Relaxed structures from a DFT study of these cases:
- Zn in place of one Si atom 0.4 Å below the Sc-terminated ScSi(010) surface; axes c < a < b
- Zn in place of one Si atom 2.1 Å below the Sc-terminated ScSi(010) surface; axes c < a < b
- Zn in place of one Si atom 5.4 Å below the Sc-terminated ScSi(010) surface; axes c < a < b

They can include metastable forms, forms that only their symmetry keeps from distorting, and reference structures, such as a clean host or a free molecule. Many lattices were held, and may come from another functional. Learned potentials proposed many of the starting structures, and made any amorphous part.

A slab (24 Sc, 23 Si and 1 Zn atoms), relaxed in rev-vdW-DF2 with the first 16 atoms held:
48
Lattice="7.9506 0 0 -3.9753 7.3165 0 0 0 26.1" pbc="T T F"
Sc 1.988 2.744 5.5
Sc 5.963 2.744 5.5
Sc -1.988 6.402 5.5
Sc 1.988 6.402 5.5
Si 0 0.915 6.062
Si 3.975 0.915 6.062
Si 0 4.573 6.062
Si 3.975 4.573 6.062
Si 0 2.744 7.682
Si 3.975 2.744 7.682
Si 0 6.402 7.682
Si 3.975 6.402 7.682
Sc 1.988 0.915 8.244
Sc 5.963 0.915 8.244
Sc -1.988 4.573 8.244
Sc 1.988 4.573 8.244
Sc -0.002 2.745 10.431
Sc 3.974 2.742 10.431
Sc -0.002 6.402 10.43
Sc 3.974 6.402 10.428
Si 1.984 0.914 10.997
Si 5.963 0.914 10.998
Si -1.992 4.573 10.997
Si 1.988 4.573 10.997
Si 1.986 2.744 12.607
Si 5.961 2.744 12.607
Si -1.995 6.402 12.609
Si 1.992 6.402 12.609
Sc -0.002 0.918 13.193
Sc 3.973 0.908 13.175
Sc -0.002 4.579 13.175
Sc 3.973 4.569 13.193
Sc 1.986 2.744 15.355
Sc 5.961 2.744 15.355
Sc -1.986 6.403 15.366
Sc 1.983 6.402 15.366
Si 3.973 0.917 15.93
Si -0.002 4.571 15.929
Si -0.002 0.892 15.98
Si 3.974 4.597 15.98
Si -0.002 2.74 17.576
Si 3.974 2.749 17.576
Si -0.002 6.402 17.574
Zn 3.974 6.402 17.716
Sc 2.003 0.924 18.018
Sc 5.945 0.924 18.018
Sc -1.973 4.564 18.018
Sc 1.97 4.564 18.018

A slab (24 Sc, 23 Si and 1 Zn atoms), relaxed in rev-vdW-DF2 with the first 16 atoms held:
48
Lattice="7.9506 0 0 -3.9753 7.3165 0 0 0 26.1" pbc="T T F"
Sc 1.988 2.744 5.5
Sc 5.963 2.744 5.5
Sc -1.988 6.402 5.5
Sc 1.988 6.402 5.5
Si 0 0.915 6.062
Si 3.975 0.915 6.062
Si 0 4.573 6.062
Si 3.975 4.573 6.062
Si 0 2.744 7.682
Si 3.975 2.744 7.682
Si 0 6.402 7.682
Si 3.975 6.402 7.682
Sc 1.988 0.915 8.244
Sc 5.963 0.915 8.244
Sc -1.988 4.573 8.244
Sc 1.988 4.573 8.244
Sc -0.002 2.741 10.43
Sc 3.973 2.744 10.428
Sc -0.002 6.403 10.43
Sc 3.973 6.4 10.428
Si 1.986 0.914 10.996
Si 5.961 0.914 10.996
Si -1.988 4.572 10.998
Si 1.984 4.572 10.998
Si 1.984 2.744 12.608
Si 5.961 2.744 12.608
Si -1.99 6.4 12.609
Si 1.984 6.4 12.608
Sc -0.003 0.913 13.186
Sc 3.972 0.914 13.186
Sc -0.003 4.572 13.181
Sc 3.972 4.572 13.176
Sc 1.969 2.726 15.37
Sc 5.973 2.726 15.37
Sc -1.978 6.417 15.37
Sc 1.969 6.418 15.37
Si -0.004 0.894 15.937
Si 3.97 0.932 15.937
Si -0.004 4.572 15.954
Zn 3.97 4.572 15.961
Si -0.005 2.739 17.595
Si 3.97 2.729 17.623
Si -0.005 6.404 17.596
Si 3.97 6.413 17.623
Sc 1.983 0.913 18.028
Sc 5.958 0.913 18.027
Sc -1.987 4.571 18.025
Sc 1.978 4.571 18.025

A slab (24 Sc, 23 Si and 1 Zn atoms), relaxed in rev-vdW-DF2 with the first 16 atoms held:
48
Lattice="7.9506 0 0 -3.9753 7.3165 0 0 0 26.1" pbc="T T F"
Sc 1.988 2.744 5.5
Sc 5.963 2.744 5.5
Sc -1.988 6.402 5.5
Sc 1.988 6.402 5.5
Si 0 0.915 6.062
Si 3.975 0.915 6.062
Si 0 4.573 6.062
Si 3.975 4.573 6.062
Si 0 2.744 7.682
Si 3.975 2.744 7.682
Si 0 6.402 7.682
Si 3.975 6.402 7.682
Sc 1.988 0.915 8.244
Sc 5.963 0.915 8.244
Sc -1.988 4.573 8.244
Sc 1.988 4.573 8.244
Sc -0.009 2.744 10.429
Sc 3.98 2.744 10.429
Sc -0.002 6.402 10.428
Sc 3.973 6.402 10.428
Si 1.986 0.92 11.018
Si 5.961 0.915 11.007
Si -1.99 4.572 11.006
Si 1.985 4.567 11.017
Zn 1.986 2.744 12.636
Si 5.961 2.744 12.606
Si -1.99 6.408 12.607
Si 1.985 6.394 12.607
Sc -0.012 0.901 13.193
Sc 3.983 0.901 13.193
Sc -0.012 4.586 13.194
Sc 3.982 4.586 13.194
Sc 1.984 2.745 15.414
Sc 5.96 2.745 15.386
Sc -1.991 6.402 15.383
Sc 1.984 6.404 15.383
Si -0.006 0.915 15.95
Si 3.974 0.915 15.95
Si -0.006 4.575 15.951
Si 3.974 4.576 15.95
Si -0.008 2.744 17.631
Si 3.976 2.744 17.63
Si -0.004 6.404 17.63
Si 3.972 6.404 17.63
Sc 1.984 0.917 18.019
Sc 5.959 0.914 18.02
Sc -1.991 4.576 18.02
Sc 1.984 4.572 18.019
